Relaxed structures: In0.4375Ga0.5625As0.5625P0.4375/In0.5Al0.375Ga0.125P on GaAs(001)

Each layer is strained to the substrate's lattice, and an alloy is one quasirandom cell.

A superlattice of the two layers (Al7As14Ga18In23P34), relaxed in r2SCAN:
96
Lattice="7.9917 0 0 0 7.9917 0 0 0 34.5486" pbc="T T T"
Ga 4.041 4.039 0.748
In 7.948 4.013 0.772
Ga 4.02 7.945 0.81
Ga 7.953 7.945 0.794
P 1.999 7.877 2.082
As 2.107 4.101 2.179
P 5.975 7.971 2.191
As 5.882 3.992 2.315
In 2.059 1.929 3.578
Ga 5.934 1.907 3.598
Ga 2.006 6.058 3.589
Ga 5.987 6.063 3.621
P 0.01 6.027 4.856
As 7.894 1.977 4.987
As 3.989 6.033 5.073
As 4.094 1.966 5.2
Ga 4.035 4.04 6.533
In 7.953 4.088 6.462
In 0.01 7.911 6.526
Ga 3.986 7.952 6.58
P 2.091 7.967 7.939
As 2.071 4.006 7.961
As 5.922 4.126 8.088
As 5.903 7.875 8.05
In 2.017 1.928 9.513
In 5.986 1.977 9.552
In 2.046 6.048 9.559
Ga 5.945 6.035 9.61
P 7.896 6.113 10.931
P 0.015 1.854 11.038
P 4.092 6.02 11.074
As 3.99 1.985 11.195
In 7.969 4.012 12.331
Ga 4.032 4.09 12.441
Ga 7.955 7.945 12.446
Ga 4.023 7.908 12.516
As 2.067 4.115 13.83
P 1.986 7.868 13.765
As 5.938 4.008 13.925
P 5.995 7.97 13.869
In 2.038 1.942 15.233
Ga 5.961 1.94 15.237
Ga 6.026 6.045 15.279
Ga 1.968 6.051 15.271
P 0.002 6.022 16.588
As 7.891 1.979 16.678
As 3.998 5.964 16.67
As 4.105 2.051 16.796
Ga 4.036 4.05 18.193
In 7.962 4.069 18.19
In 7.953 7.926 18.243
In 4.032 7.957 18.315
P 2.109 4.012 19.556
P 1.976 0.002 19.738
P 5.889 4.123 19.674
P 6.014 7.884 19.856
In 2.03 2.06 21.169
In 5.966 2.056 21.167
In 2.036 5.948 21.184
Al 5.96 5.952 21.181
P 7.885 5.875 22.545
P 0 2.115 22.657
P 4.11 5.988 22.658
P 3.998 2.002 22.758
Al 4.023 4.023 24.003
Ga 7.953 4.03 24.006
Al 4.026 7.963 24.01
In 7.953 7.959 24.008
P 1.995 4.107 25.255
P 5.986 3.998 25.367
P 2.106 7.884 25.373
P 5.874 0.002 25.487
In 2.033 2.042 26.73
Al 5.962 2.041 26.738
Al 2.026 5.952 26.723
Al 5.963 5.955 26.73
P 7.991 5.98 27.965
P 7.884 2.005 28.078
P 3.996 5.858 28.079
P 4.108 2.128 28.194
In 4.025 7.956 29.504
In 7.95 7.953 29.541
Ga 4.03 4.031 29.602
In 7.959 4.028 29.575
P 2.009 0.001 30.979
P 2.091 3.994 30.961
P 5.902 4.101 31.075
P 5.967 7.88 31.091
In 2.039 1.988 32.505
In 5.957 1.983 32.498
In 2.027 6.001 32.498
Al 5.964 6.005 32.492
P 7.88 6.079 33.868
P 7.99 1.885 33.98
P 4.107 6.006 33.96
P 4.002 1.985 34.094
